Relaxed structures: amorphous SiO2/HfO2 with an oxide layer of 75% Na and 25% Al

Each slab has the added oxide between SiO2 below and HfO2 above. Learned potentials melted, quenched and relaxed it. DFT then relaxed only its middle, for up to 12 steps.

A slab (Al2Hf24Na6O102Si24), relaxed in r2SCAN:
158
Lattice="10.5 0 0 0 10.5 0 0 0 29" pbc="T T F"
O 4.485 0.013 5.241
O 4.401 7.62 5.304
O 4.502 2.638 5.788
Si 3.951 9.093 5.84
O 2.312 8.982 5.881
O 3.802 5.15 5.983
Si 5.057 1.201 6.238
O 6.688 1.162 6.403
O 2.048 3.235 6.616
Si 3.596 3.694 6.632
Si 4.222 6.594 6.585
O 0.42 6.954 7.018
Si 1.615 8.083 7.091
O 10.227 4.294 7.241
O 8.996 0.065 7.29
O 5.656 6.439 7.327
O 4.698 9.013 7.304
O 8.428 6.353 7.517
O 2.917 7.122 7.499
Si 7.608 0.792 7.719
Si 0.862 3.185 7.716
O 4.47 0.941 7.755
Si 9.959 5.845 7.757
O 0.477 1.61 7.899
O 0.916 9.347 7.891
Si 10.395 0.1 8.152
O 4.059 3.789 8.179
Si 6.963 6.134 8.219
O 6.933 4.547 8.51
Si 5.059 10.08 8.452
O 8.03 2.126 8.591
O 6.671 10.283 8.618
O 1.39 3.783 9.142
Na 2.408 0.571 9.316
O 10.349 6.101 9.318
Si 7.324 3.319 9.53
Si 3.04 3.755 9.459
O 6.995 7.097 9.579
O 4.105 9.7 9.703
O 10.24 10.445 9.759
O 2.211 7.602 9.909
O 3.382 2.329 10.222
O 5.915 2.877 10.163
O 3.476 5.019 10.285
Si 0.864 6.875 10.362
O 4.646 7.483 10.708
O 8.289 3.769 10.762
Si 6.206 7.806 10.854
Si 3.28 8.568 10.933
O 10.371 8.003 11.02
Si 0.257 9.627 11.138
O 1.921 9.731 11.126
Si 4.743 2.471 11.203
Na 8.679 6.234 11.15
O 6.479 9.377 11.228
O 1.169 5.652 11.396
O 5.321 1.157 11.89
O 0.268 3.129 12.154
Hf 3.438 5.466 12.186
O 6.864 7.11 12.18
O 4.186 3.447 12.318
O 4.124 9.456 12.307
Al 9.022 3.512 12.355
O 2.875 7.473 12.371
Si 5.613 10.169 12.403
O 10.131 10.307 12.396
Na 1.455 1.255 12.621
Si 0.682 4.638 12.612
O 9.67 5.144 12.989
O 5.114 5.603 13.207
O 2.029 4.732 13.494
O 8.166 2.739 13.643
Si 6.099 6.798 13.62
Na 8.481 0.294 13.739
Al 3.496 8.451 13.738
O 6.3 10.2 13.863
O 5.127 7.914 14.309
Na 4.495 3.492 14.45
Na 9.983 7.206 14.486
O 7.32 6.489 14.612
O 1.929 8.355 14.742
O 1.322 0.459 14.765
O 3.751 9.966 14.83
Si 8.176 2.914 15.285
O 9.948 2.463 15.363
O 6.479 3.454 15.415
Si 2.256 9.771 15.435
Si 0.327 1.172 15.831
O 4.805 5.561 15.932
Hf 5.564 9.639 15.943
O 8.682 4.236 16.244
Hf 6.8 5.333 16.181
O 7.654 1.671 16.255
O 9.863 0.115 16.486
O 1.258 5.016 16.49
O 1.325 1.998 16.81
O 3.809 3.047 16.78
O 9.677 7.542 16.785
O 4.854 0.734 16.911
Hf 3.291 5.017 16.989
O 7.34 9.62 17.015
O 2.345 9.969 17.043
Hf 5.819 2.555 17.276
Hf 0.057 3.634 17.297
O 2.63 6.99 17.265
O 4.856 8.384 17.303
O 7.03 6.713 17.558
Hf 0.687 6.768 17.699
Hf 8.477 0.736 17.913
Hf 2.953 1.378 18.024
O 6.213 4.409 18.013
Hf 8.249 8.183 18.122
Hf 3.259 8.578 18.483
O 9.688 2.258 18.589
O 10.419 5.174 18.691
O 6.89 1.707 18.772
O 1.773 3.228 18.884
O 3.912 5.138 18.867
Hf 5.652 6.325 19.04
O 1.269 8.089 19.123
O 9.202 9.772 19.053
O 4.36 2.35 19.262
O 1.578 0.637 19.418
O 3.85 10.283 19.427
O 6.835 7.999 19.643
O 9.379 7.264 19.768
O 3.985 7.454 20.056
Hf 0.455 2.088 20.263
Hf 3.199 3.839 20.373
Hf 5.912 1.894 20.627
Hf 10.461 9.059 20.617
Hf 0.061 5.656 20.724
O 6.495 5.734 20.703
O 6.642 0.03 20.811
O 2.098 5.401 20.955
Hf 3.001 0.309 21.19
O 10.191 3.734 21.237
O 10.149 0.566 21.333
Hf 7.863 7.353 21.272
O 2.249 2.238 21.363
O 7.671 2.441 21.528
O 4.883 3.861 21.465
O 1.716 9.364 21.494
O 0.629 7.275 21.742
Hf 2.72 7.433 21.745
O 8.806 9.032 21.889
O 4.717 1.052 22.014
O 8.927 5.774 21.978
Hf 8.439 0.69 22.448
O 3.837 9.166 22.446
Hf 5.757 9.617 22.427
Hf 5.524 5.575 22.488
O 6.322 7.645 22.598
Hf 8.563 3.817 22.663
O 3.77 6.306 22.99
O 6.909 4.576 23.462
O 9.162 2.162 23.567
O 6.997 10.498 23.618

A slab (Al2Hf24Na6O102Si24), relaxed in r2SCAN:
158
Lattice="10.5 0 0 0 10.5 0 0 0 28" pbc="T T F"
O 0.985 2.749 5.082
O 1.237 5.369 5.208
O 4.037 5.784 5.279
O 2.299 7.861 5.433
O 2.121 0.061 5.455
O 10.129 0.573 5.456
O 9.185 4.072 5.664
Si 1.067 1.28 5.791
O 7.373 2.01 5.843
Si 0.334 4.105 5.779
O 6.572 4.59 5.767
Si 2.515 6.272 5.756
O 6.233 7.219 5.827
O 8.583 8.67 5.761
Si 5.492 5.781 6.093
Si 7.741 3.559 6.295
Si 1.964 9.177 6.33
O 6.373 9.893 6.3
Si 9.562 9.841 6.369
Si 7.108 8.425 6.46
Si 7.122 0.737 6.859
O 0.416 9.106 6.881
O 8.574 0.166 7.386
O 1.441 1.63 7.36
O 0.587 4.054 7.379
O 2.531 6.176 7.374
O 5.068 5.57 7.654
O 2.905 9.26 7.657
O 3.155 3.699 7.924
O 7.752 3.458 7.951
O 7.347 8.009 8.019
O 6.284 1.317 8.115
Si 1.657 3.068 8.096
Si 3.575 5.255 8.208
O 4.982 8.015 8.892
Si 6.726 2.684 9.003
Si 3.501 8.665 9.079
Si 6.519 8.174 9.379
O 1.273 2.865 9.644
O 5.466 3.524 9.633
Na 0.743 9.665 9.566
O 3.238 5.383 9.719
O 2.474 7.639 9.75
O 6.774 9.609 10.114
O 3.742 9.795 10.247
O 7.669 2.396 10.3
O 7.104 7.061 10.406
O 3.49 2.495 11.02
Si 3.031 6.387 10.981
Si 1.851 2.356 11.123
Si 4.663 3.615 11.135
O 1.401 0.742 11.165
O 9.563 6.742 11.509
Na 10.05 4.307 11.642
O 0.674 8.813 11.714
Si 6.868 9.824 11.736
O 4.144 5.046 11.76
O 1.603 6.26 11.774
Si 8.025 7.191 11.752
O 3.926 7.567 11.764
Si 3.941 9.211 11.773
Si 7.317 2.347 11.909
O 5.846 3.027 12.137
O 7.302 0.759 12.241
O 1.253 3.146 12.328
Si 0.44 7.292 12.33
O 7.978 8.747 12.262
O 5.416 9.509 12.367
Si 1.274 10.187 12.455
O 8.445 3.004 12.823
O 7.289 6.283 12.838
O 2.859 9.809 12.783
Na 4.94 6.382 13.281
O 0.513 0.15 13.723
O 0.224 7.252 13.886
Na 1.651 2.078 14.303
Si 7.407 5.863 14.431
Al 8.69 3.178 14.598
O 6.007 5.061 14.608
Na 9.518 9.199 14.563
O 8.694 4.953 14.664
Na 0.436 5.287 15.121
O 4.001 2.82 15.337
O 10.233 2.75 15.317
Al 5.597 3.523 15.284
O 7.355 7.251 15.276
O 7.146 2.618 15.353
O 5.629 3.908 17.05
O 1.92 1.183 17.105
O 1.806 3.693 17.06
O 9.079 8.866 17.067
O 8.842 1.137 17.208
Hf 3.542 2.507 17.247
O 1.834 6.363 17.178
O 5.321 6.806 17.232
O 1.847 8.874 17.207
O 5.384 1.298 17.278
Hf 0.085 2.49 17.287
O 8.829 3.664 17.281
O 9.085 6.363 17.285
Hf 7.406 7.553 17.261
Hf 7.2 2.473 17.521
Hf 3.479 7.568 17.578
Hf 0.19 7.729 17.685
O 6.919 9.249 18.306
O 3.868 9.205 18.606
Hf 8.895 10.302 18.639
O 3.704 3.971 18.746
Hf 1.855 4.948 18.699
Hf 5.455 5.127 18.673
Hf 1.885 10.392 18.653
Hf 5.394 0.023 18.779
Hf 8.905 4.988 18.777
O 0.15 3.873 18.941
O 0.152 1.148 19.075
O 7.083 3.909 19.064
O 7.182 6.461 19.076
O 0.136 9.159 19.065
O 3.572 1.191 19.173
O 7.189 1.153 19.211
O 0.209 6.415 19.24
O 3.565 6.46 19.193
O 1.889 0.025 20.846
O 5.398 0.028 20.844
O 8.899 0.028 20.839
O 1.887 5.277 20.848
O 5.396 5.282 20.844
O 8.893 5.281 20.85
O 1.891 2.549 21.046
O 5.394 2.553 21.036
O 8.892 2.555 21.038
O 1.901 7.802 21.043
O 5.401 7.805 21.034
O 8.904 7.803 21.042
Hf 0.14 1.435 21.329
Hf 3.644 1.437 21.331
Hf 7.146 1.437 21.325
Hf 0.15 6.685 21.336
Hf 3.65 6.688 21.329
Hf 7.15 6.688 21.33
Hf 1.892 4.02 22.431
Hf 5.395 4.022 22.425
Hf 8.893 4.021 22.431
Hf 1.902 9.271 22.431
Hf 5.403 9.27 22.426
Hf 8.903 9.273 22.427
O 0.145 0.06 22.8
O 3.647 0.062 22.799
O 7.154 0.062 22.795
O 0.144 5.31 22.808
O 3.643 5.312 22.797
O 7.141 5.314 22.803
O 0.138 2.869 22.858
O 3.646 2.873 22.856
O 7.142 2.871 22.854
O 0.155 8.118 22.863
O 3.656 8.12 22.858
O 7.15 8.121 22.856

A slab (Al2Hf24Na6O102Si24), relaxed in r2SCAN:
158
Lattice="10.5 0 0 0 10.5 0 0 0 28" pbc="T T F"
O 5.09 1.649 5.217
O 2.459 2.173 5.233
O 3.092 10.142 5.2
O 7.808 2.2 5.482
O 2.63 7.328 5.507
Si 3.602 1.123 5.703
O 6.095 4.151 5.744
O 10.441 2.784 5.797
Si 6.279 2.517 5.934
O 2.141 4.635 5.891
O 9.418 0.23 5.961
O 0.182 6.115 5.953
Si 1.507 3.139 6.13
Si 3.26 8.761 6.05
Si 9.194 1.832 6.259
Si 1.749 6.162 6.283
O 4.846 8.746 6.274
O 8.343 5.433 6.39
O 9.32 8.074 6.517
Si 6.777 5.261 6.734
O 6.265 6.781 6.689
O 7.219 9.412 6.812
Si 9.443 6.507 6.889
Si 8.832 9.543 6.913
Si 6.088 8.315 7.18
O 3.617 1.126 7.333
O 6.202 2.205 7.533
O 2.619 8.9 7.528
O 1.699 2.822 7.724
O 8.988 1.961 7.884
O 1.749 6.509 7.89
O 6.53 4.688 8.234
Si 3.077 2.262 8.361
O 9.324 9.931 8.412
O 4.138 3.494 8.461
O 9.465 6.393 8.52
Si 5.746 3.326 8.611
Si 2.61 7.685 8.602
O 5.972 8.357 8.812
O 3.969 6.852 8.916
Si 9.383 2.59 9.295
O 8.869 4.057 9.473
O 2.706 1.439 9.683
Si 5.175 7.365 9.827
O 0.373 2.582 9.931
Si 9.51 5.524 9.932
O 6.131 2.768 10.047
Si 9.388 10.334 9.976
O 2.261 8.38 10.068
O 8.697 1.392 10.203
O 0.469 0.042 10.354
O 5.855 6.07 10.43
Si 1.324 1.418 10.521
O 0.357 5.446 10.716
O 8.351 5.96 11
O 4.659 8.308 11.056
O 8.539 9.77 11.224
Si 3.121 8.744 11.428
Si 5.917 2.738 11.655
Si 6.89 5.744 11.652
O 4.339 2.436 11.927
O 3.329 10.292 11.903
Al 8.358 0.966 12.026
O 1.792 1.845 12.011
Na 10.307 3.476 12.117
O 6.487 4.21 12.141
O 6.707 1.451 12.235
Na 6.547 9.137 12.152
Si 3.276 1.329 12.563
Na 0.43 6.378 12.747
O 6.759 6.929 12.703
O 2.505 7.876 12.674
O 9.549 1.538 13.011
Na 2.466 3.722 13.982
O 0.001 4.509 13.991
O 3.361 1.432 14.121
Si 3.068 7.636 14.244
O 4.656 7.73 14.198
Al 6.359 7.3 14.372
Na 10.463 0.602 14.744
O 2.47 6.19 14.769
O 7.079 8.869 14.853
Na 4.62 10.257 14.952
O 6.872 5.807 15.092
O 2.521 8.822 15.188
Si 10.273 3.7 15.316
O 0.98 2.59 15.524
O 8.844 3.207 15.965
O 8.673 0.398 16.636
O 0.209 4.687 16.606
Hf 1.934 5.808 16.704
O 3.387 0.391 16.794
O 6.124 0.492 16.751
O 8.495 7.377 16.824
O 0.741 7.521 16.822
Hf 7.423 9.183 16.802
O 0.891 0.275 16.904
O 6.275 3.807 16.933
O 5.958 7.563 16.86
Hf 7.478 2.079 17.036
Hf 7.111 5.835 16.959
Hf 2.179 1.988 17.06
O 3.121 4.107 17.08
Hf 2.142 9.123 17.176
O 3.196 7.094 17.477
Hf 9.948 0.349 18.309
Hf 4.794 0.436 18.328
Hf 4.82 3.765 18.32
Hf 9.901 7.388 18.3
Hf 9.97 3.984 18.407
O 8.659 5.454 18.423
O 8.831 2.215 18.513
Hf 4.812 7.636 18.457
O 8.845 9.174 18.479
O 3.639 2.129 18.571
O 3.598 9.271 18.632
O 0.901 2.274 18.655
O 5.7 5.682 18.712
O 6.148 2.134 18.807
O 0.852 5.642 18.804
O 0.831 9.133 18.844
O 6.152 9.249 18.782
O 4.951 0.428 20.473
O 10.201 0.434 20.461
O 4.946 3.923 20.475
O 10.197 3.929 20.461
O 4.948 7.419 20.474
O 10.199 7.431 20.463
O 2.23 0.428 20.657
O 7.479 0.426 20.666
O 2.226 3.932 20.659
O 7.473 3.923 20.674
O 2.228 7.431 20.659
O 7.476 7.426 20.669
Hf 1.113 2.179 20.94
Hf 1.112 5.681 20.942
Hf 1.113 9.18 20.943
Hf 6.362 2.174 20.961
Hf 6.362 5.675 20.961
Hf 6.365 9.176 20.956
Hf 3.696 0.427 22.053
Hf 8.954 0.427 22.052
Hf 3.695 3.928 22.055
Hf 8.954 3.925 22.053
Hf 3.695 7.427 22.055
Hf 8.952 7.427 22.053
O 4.992 2.174 22.433
O 10.249 2.18 22.418
O 4.993 5.672 22.433
O 10.248 5.678 22.419
O 4.991 9.176 22.424
O 10.247 9.182 22.417
O 2.55 2.179 22.47
O 7.807 2.174 22.486
O 2.55 5.681 22.474
O 7.808 5.678 22.483
O 2.549 9.178 22.477
O 7.806 9.178 22.483

A slab (Al2Hf24Na6O102Si24), relaxed in r2SCAN:
158
Lattice="10.5 0 0 0 10.5 0 0 0 28" pbc="T T F"
O 4.387 8.602 5.281
O 2.157 7.042 5.421
O 7.006 9.18 5.446
O 1.742 9.541 5.499
O 4.971 0.527 5.691
O 9.665 8.575 5.709
Si 2.89 8.423 5.856
Si 5.517 9.542 5.998
O 5.868 2.868 6.136
O 10.315 5.756 6.101
O 10.125 0.453 6.229
O 2.182 4.626 6.161
O 7.888 6.806 6.205
O 8.047 4.34 6.305
Si 8.16 8.385 6.28
Si 0.329 9.527 6.319
O 3.144 2.26 6.444
Si 1.388 6 6.398
Si 4.702 1.822 6.602
O 0.4 2.81 6.619
Si 8.85 5.644 6.769
Si 1.938 3.24 6.924
Si 7.188 3.207 7.027
Si 9.874 1.693 7.2
O 8.286 2.009 7.183
O 3.113 8.473 7.473
O 5.635 9.435 7.611
O 1.496 6.551 7.93
O 8.072 8.752 7.874
O 0.643 9.047 7.856
O 4.987 1.571 8.195
O 8.966 5.626 8.393
Si 1.843 8.073 8.398
O 1.97 3.516 8.508
O 6.578 3.609 8.497
O 10.328 1.296 8.685
Si 6.776 9.222 8.738
Si 5.536 2.65 9.288
Na 5.185 5.809 9.505
O 4.231 3.498 9.695
O 7.281 10.411 9.737
O 6.041 8.15 9.757
Si 2.667 3.051 9.878
O 2.305 8.145 9.901
O 2.142 1.512 10.048
Si 8.503 5.608 9.974
Si 0.522 1.19 10.148
O 7.029 5.339 10.416
O 9.619 4.527 10.498
O 6.088 1.99 10.63
O 8.952 7.036 10.662
O 0.265 10.203 10.713
Si 6.683 0.579 11.121
O 10.395 2.205 11.232
O 2.295 3.853 11.181
Si 5.691 8.42 11.345
Si 2.6 7.742 11.433
O 4.235 7.72 11.636
O 5.516 10.029 11.592
O 1.934 6.32 11.72
Si 9.863 3.634 11.78
Si 8.512 7.359 12.194
O 6.961 7.996 12.243
Si 0.335 9.56 12.199
O 1.822 8.84 12.318
O 7.682 0.857 12.369
Si 1.986 4.836 12.408
O 9.579 8.59 12.517
O 8.518 3.403 12.646
O 0.457 4.357 12.798
O 0.35 0.053 13.404
O 8.67 6.325 13.382
Si 7.768 2.172 13.45
O 3.062 4.871 13.566
Na 6.656 5.112 13.915
O 6.384 2.544 14.066
Na 0.082 7.26 14.201
Na 7.285 9.735 14.515
Al 0.13 1.165 14.648
O 8.956 1.812 14.56
Na 2.873 9.619 14.6
Na 9.754 4.451 14.744
Al 3.508 6.175 14.65
O 5.136 6.811 14.672
O 1.645 1.95 14.761
O 2.148 7.275 14.76
O 10.4 0.567 16.296
O 3.776 0.679 16.349
O 7.106 0.653 16.418
O 3.514 5.844 16.406
O 7.255 5.925 16.445
O 10.497 5.914 16.379
O 7.189 8.446 16.45
O 3.747 3.203 16.543
O 0.062 8.402 16.514
O 0.026 3.146 16.573
O 7.167 3.191 16.608
O 3.663 8.431 16.602
Hf 2.089 2 16.665
Hf 5.465 7.146 16.662
Hf 5.444 1.928 16.812
Hf 1.83 7.196 16.808
Hf 8.805 1.902 16.898
Hf 8.864 7.114 16.975
O 1.863 0.457 18.028
Hf 0.131 4.54 18.035
Hf 3.616 4.575 18.039
Hf 0.126 9.829 17.991
Hf 3.666 9.844 18.01
Hf 7.103 9.814 18.03
Hf 7.125 4.585 18.055
O 5.365 5.724 18.142
O 1.834 5.725 18.238
O 5.4 0.518 18.286
O 8.87 0.466 18.314
O 1.898 3.219 18.436
O 8.896 5.72 18.394
O 5.448 8.468 18.441
O 5.397 3.196 18.486
O 8.867 3.198 18.519
O 8.856 8.448 18.499
O 1.845 8.482 18.467
O 0.129 4.358 20.159
O 3.63 4.359 20.16
O 7.132 4.355 20.159
O 0.138 9.609 20.154
O 3.637 9.604 20.155
O 7.131 9.607 20.158
O 3.633 1.83 20.346
O 7.135 7.077 20.347
O 0.13 1.833 20.352
O 7.128 1.83 20.35
O 0.127 7.081 20.353
O 3.631 7.079 20.356
Hf 1.881 2.948 20.639
Hf 5.38 2.95 20.641
Hf 8.879 2.947 20.641
Hf 1.88 8.195 20.638
Hf 5.384 8.195 20.64
Hf 8.88 8.197 20.638
Hf 0.132 0.36 21.739
Hf 3.633 0.36 21.737
Hf 7.13 0.362 21.741
Hf 0.126 5.61 21.744
Hf 3.628 5.609 21.746
Hf 7.131 5.611 21.743
O 1.878 4.314 22.114
O 5.377 4.317 22.116
O 8.878 4.317 22.114
O 1.885 9.564 22.11
O 5.384 9.567 22.112
O 8.885 9.57 22.106
O 1.885 1.506 22.162
O 5.378 1.511 22.169
O 8.879 1.51 22.168
O 1.874 6.756 22.168
O 5.383 6.759 22.166
O 8.877 6.762 22.173

A slab (Al2Hf24Na6O102Si24), relaxed in r2SCAN:
158
Lattice="10.5 0 0 0 10.5 0 0 0 28" pbc="T T F"
O 2.104 0.169 5.227
O 1.002 2.716 5.164
O 2.278 7.878 5.186
O 9.487 4.816 5.282
O 1.642 5.239 5.293
O 3.65 2.209 5.429
O 10.461 9.365 5.489
Si 0.465 4.179 5.707
Si 2.14 1.703 5.779
Si 1.547 9.244 5.768
O 7.857 9.764 5.835
O 6.905 5.936 5.93
O 4.192 6.049 5.871
Si 2.596 6.413 5.891
O 9.032 7.354 5.872
O 5.622 3.816 6.028
Si 8.516 5.862 6.143
O 6.033 1.217 6.201
Si 9.152 8.893 6.301
Si 4.952 2.414 6.377
Si 5.515 5.344 6.544
Si 6.982 0.121 6.903
O 0.287 3.91 7.297
O 2.01 1.713 7.415
O 2.138 6.531 7.446
O 1.738 9.137 7.371
O 8.753 5.523 7.707
O 6.092 9.52 7.733
O 8.085 0.843 7.887
O 4.447 2.524 7.928
O 9.304 9.105 7.936
O 5.449 5.414 8.18
O 3.814 0.083 8.295
Si 2.284 7.912 8.268
Si 9.769 4.477 8.397
Si 3.244 1.565 8.457
O 3.886 8.082 8.517
Si 4.805 9.402 8.704
Si 8.806 10.259 8.919
O 9.159 3.326 9.313
O 0.004 5.532 9.409
O 1.393 7.92 9.602
O 10.021 0.445 9.708
Si 5.909 5.463 9.79
O 2.855 1.847 9.973
O 6.617 6.977 10.043
O 7.843 9.482 9.972
O 6.918 4.181 10.203
O 5.29 9.359 10.238
Si 0.652 6.634 10.362
Si 6.698 8.508 10.603
Si 8.331 3.459 10.71
O 4.641 5.362 10.752
O 1.895 5.975 11.079
Si 10.004 0.955 11.256
O 8.591 1.887 11.312
O 10.034 7.441 11.277
O 0.818 1.822 11.604
Si 2.479 1.947 11.584
Na 2.654 9.115 11.58
Al 3.226 5.087 11.721
O 8.885 4.422 11.855
Na 5.639 0.592 12.114
O 2.952 3.398 12.1
O 10.171 10.037 12.126
O 6.701 8.765 12.162
O 3.194 0.75 12.401
Si 10.189 8.434 12.572
O 0.467 5.138 13.15
O 1.134 7.877 13.191
O 3.088 5.954 13.313
Si 9.462 4.526 13.391
Si 1.501 6.282 13.685
O 9.058 8.343 13.716
Al 7.454 9.123 13.674
O 7.515 0.334 13.987
O 9.385 3.043 14.051
O 8.634 5.604 14.228
O 6.631 8.088 14.794
Na 3.197 0.904 14.923
Hf 8.227 1.798 15.134
Na 4.426 7.326 15.067
Na 3.283 4.527 15.163
O 1.473 6.141 15.255
O 6.675 2.917 15.45
Hf 8.194 7.006 15.57
O 9.659 1.565 16.6
O 9.9 7.532 16.628
O 4.734 0.799 16.758
O 7.274 5.71 16.804
O 1.966 1.249 16.868
Na 0.811 9.639 16.941
O 7.262 0.858 16.986
O 2.138 4.325 17.049
O 10.04 4.528 17.005
O 2.301 7.807 17.012
O 7.678 8.443 17.054
Hf 5.86 2.524 17.241
O 5.077 4.613 17.212
Hf 0.886 6.228 17.205
O 5.239 7.564 17.225
Hf 0.683 2.806 17.421
Hf 6.062 9.629 17.392
Si 5.847 6.064 17.817
Hf 3.182 0.84 18.464
Hf 8.662 1.046 18.522
Hf 8.652 4.657 18.526
O 4.372 2.588 18.643
Hf 3.4 4.405 18.636
Hf 3.403 7.923 18.609
Hf 8.855 8.168 18.603
O 9.776 9.896 18.557
O 7.187 2.875 18.742
O 4.523 9.66 18.658
O 9.745 6.311 18.839
O 9.726 2.788 18.872
O 4.521 6.128 18.958
O 7.029 6.136 19.045
O 1.969 6.157 18.998
O 2.055 9.716 19.031
O 1.897 2.699 19.058
O 7.196 9.812 19.052
O 3.073 0.991 20.674
O 8.32 0.987 20.662
O 3.076 4.489 20.681
O 8.323 4.494 20.665
O 3.073 7.984 20.674
O 8.321 7.986 20.669
O 0.549 0.99 20.864
O 5.793 0.98 20.862
O 0.55 4.486 20.868
O 5.798 4.483 20.871
O 0.548 7.987 20.862
O 5.797 7.98 20.869
Hf 6.91 2.731 21.146
Hf 1.667 2.738 21.163
Hf 1.667 6.237 21.159
Hf 6.915 6.233 21.157
Hf 1.664 9.737 21.154
Hf 6.911 9.732 21.151
Hf 9.576 0.986 22.248
Hf 4.329 0.979 22.259
Hf 4.332 4.48 22.264
Hf 9.576 4.486 22.251
Hf 4.329 7.978 22.26
Hf 9.579 7.987 22.251
O 3.037 2.731 22.638
O 8.284 2.739 22.614
O 3.037 6.238 22.636
O 8.286 6.238 22.63
O 3.037 9.736 22.625
O 8.285 9.742 22.62
O 0.225 2.735 22.684
O 5.481 2.726 22.681
O 0.226 6.238 22.677
O 5.481 6.228 22.687
O 0.226 9.737 22.677
O 5.48 9.729 22.684

A slab (Al2Hf24Na6O102Si24), relaxed in r2SCAN:
158
Lattice="10.5 0 0 0 10.5 0 0 0 28" pbc="T T F"
O 3.56 4.599 5.122
O 1.228 3.155 5.325
O 5.62 2.829 5.448
O 6.222 5.467 5.376
O 1.014 5.761 5.475
O 0.452 0.403 5.72
O 6.392 0.08 5.833
Si 5.069 4.354 5.769
Si 2.032 4.522 5.774
O 8.871 6.285 5.79
O 6.923 8.059 5.897
O 0.21 8.219 5.98
Si 7.275 6.494 6.131
Si 0.953 1.858 6.286
Si 10.4 6.647 6.276
Si 6.131 1.59 6.4
Si 7.186 9.444 6.712
Si 10.399 9.663 6.652
O 8.786 9.761 6.823
O 2.431 1.623 6.895
O 7.603 1.926 6.96
O 10.278 2.245 7.34
O 4.848 4.446 7.375
O 2.263 4.556 7.386
O 5.017 1.381 7.554
O 8.531 4.134 7.715
O 7.056 6.276 7.723
Si 8.781 2.547 7.847
O 0.083 6.417 7.886
Si 3.51 1.493 8.088
O 0.661 9.747 8.098
O 6.623 9.384 8.247
Si 3.548 4.322 8.345
Si 7.683 5.137 8.653
O 3.064 0.186 8.897
O 3.448 2.837 8.992
O 8.509 2.137 9.407
O 6.677 4.005 9.373
Si 1.657 9.956 9.364
Si 10.134 6.669 9.475
O 3.767 5.343 9.558
O 8.687 5.811 9.708
Si 6.271 9.967 9.705
O 6.132 1.135 9.882
Si 7.029 2.517 10.019
O 10.033 8.135 9.97
O 4.91 9.247 10.136
O 2.323 8.691 10.197
O 0.944 0.423 10.455
O 0.623 5.772 10.464
O 7.379 9.518 10.768
Si 3.74 8.593 11.024
Si 3.927 5.462 11.172
Na 9.068 4.226 11.308
O 4.083 7.065 11.425
O 7.07 2.847 11.584
Si 0.214 0.847 11.839
O 5.128 4.602 11.808
O 2.604 4.838 11.865
Na 0.521 8.609 11.865
O 10.326 2.366 11.985
Si 1.161 5.59 11.994
O 9.454 10.346 12.013
Si 7.971 9.816 12.221
Na 4.943 1.312 12.282
O 3.662 9.534 12.347
Si 6.433 4.027 12.621
O 0.067 4.771 12.834
O 1.454 6.929 12.848
O 7.535 5.055 12.991
O 1.139 0.358 13.093
O 7.001 0.371 13.086
O 7.892 8.575 13.285
Al 0 3.197 13.573
O 5.924 2.996 13.812
Na 8.977 6.359 13.986
Si 3.679 9.61 14.004
O 1.57 2.698 14.221
O 3.389 0.728 14.295
Al 6.775 9.47 14.326
Si 1.769 1.109 14.415
O 9.078 2.697 14.477
O 5.125 9.148 14.472
O 2.494 8.799 14.664
Hf 7.364 1.92 14.822
Hf 2.038 6.869 14.864
Na 3.906 3.54 14.952
O 3.497 5.724 15.277
O 0.388 5.868 15.267
O 7.426 10.452 15.577
O 1.096 0.657 15.793
O 6.681 2.212 16.65
O 4.975 4.126 16.967
Na 7.16 5.431 17.01
O 2.005 7.112 17.016
O 9.048 6.69 17.093
Hf 0.267 5.619 17.206
O 5.437 6.929 17.156
Hf 3.843 5.724 17.364
O 9.791 3.968 17.536
O 2 4.433 17.456
Hf 6.971 0.331 17.579
O 9.058 1.061 17.612
Hf 0.51 0.395 17.661
O 5.268 9.901 17.883
O 10.453 9.091 18.233
O 7.623 9.119 18.318
O 2.247 10.081 18.292
Hf 8.868 2.766 18.721
Hf 5.583 3.201 18.651
Hf 8.968 7.742 18.722
Hf 5.682 8.136 18.667
Hf 1.91 8.247 18.719
O 7.332 4.061 18.8
Hf 2.434 3.182 18.935
O 0.536 1.907 19.114
O 3.869 1.883 19.08
O 3.737 7.24 19.117
O 7.077 1.56 19.234
O 3.941 4.495 19.199
O 0.353 6.711 19.186
O 7.236 6.853 19.323
O 2.044 2.876 20.883
O 5.547 2.879 20.88
O 9.038 2.882 20.884
O 2.06 8.125 20.876
O 5.554 8.129 20.876
O 9.046 8.13 20.882
O 2.049 0.35 21.072
O 5.553 0.353 21.071
O 9.051 0.352 21.074
O 2.053 5.598 21.075
O 5.553 5.6 21.078
O 9.052 5.604 21.085
Hf 0.3 1.466 21.365
Hf 3.801 1.467 21.36
Hf 7.301 1.471 21.363
Hf 0.305 6.713 21.365
Hf 3.804 6.716 21.362
Hf 7.301 6.719 21.368
Hf 2.05 4.13 22.468
Hf 5.549 4.13 22.468
Hf 9.048 4.131 22.472
Hf 2.055 9.378 22.46
Hf 5.554 9.381 22.46
Hf 9.052 9.383 22.465
O 0.294 2.834 22.838
O 3.799 2.836 22.835
O 7.294 2.838 22.84
O 0.309 8.084 22.832
O 3.808 8.087 22.833
O 7.298 8.089 22.84
O 0.302 0.025 22.891
O 3.802 0.029 22.885
O 7.304 0.031 22.888
O 0.304 5.276 22.898
O 3.799 5.279 22.893
O 7.299 5.281 22.897
